Relaxed surfaces of Pd4MnTe (I4/mmm)

Miller indices refer to the conventional cell with roughly a = 4.0 Å, c = 26.7 Å. A slab's termination, or an adsorbate's site, needn't be the most stable one. Unless it was free, the lattice is the bulk crystal's, which may come from another functional.

A (001) slab (4 Mn, 16 Pd and 4 Te atoms, net moment 0.1 μB), relaxed in r2SCAN:
24
Lattice="3.9776 0 0 0 3.9776 0 0 0 39.0645" pbc="T T F"
Te 1.989 1.989 7.142
Pd 1.989 0 8.842
Pd 0 1.989 8.842
Pd 0 0 10.773
Mn 1.989 1.989 10.841
Pd 1.989 0 12.686
Pd 0 1.989 12.686
Mn 1.989 1.989 14.541
Pd 0 0 14.599
Pd 1.989 0 16.538
Pd 0 1.989 16.538
Te 1.989 1.989 18.26
Te 0 0 20.804
Pd 1.989 0 22.526
Pd 0 1.989 22.526
Mn 0 0 24.524
Pd 1.989 1.989 24.465
Pd 1.989 0 26.378
Pd 0 1.989 26.378
Mn 0 0 28.223
Pd 1.989 1.989 28.291
Pd 1.989 0 30.223
Pd 0 1.989 30.223
Te 0 0 31.922
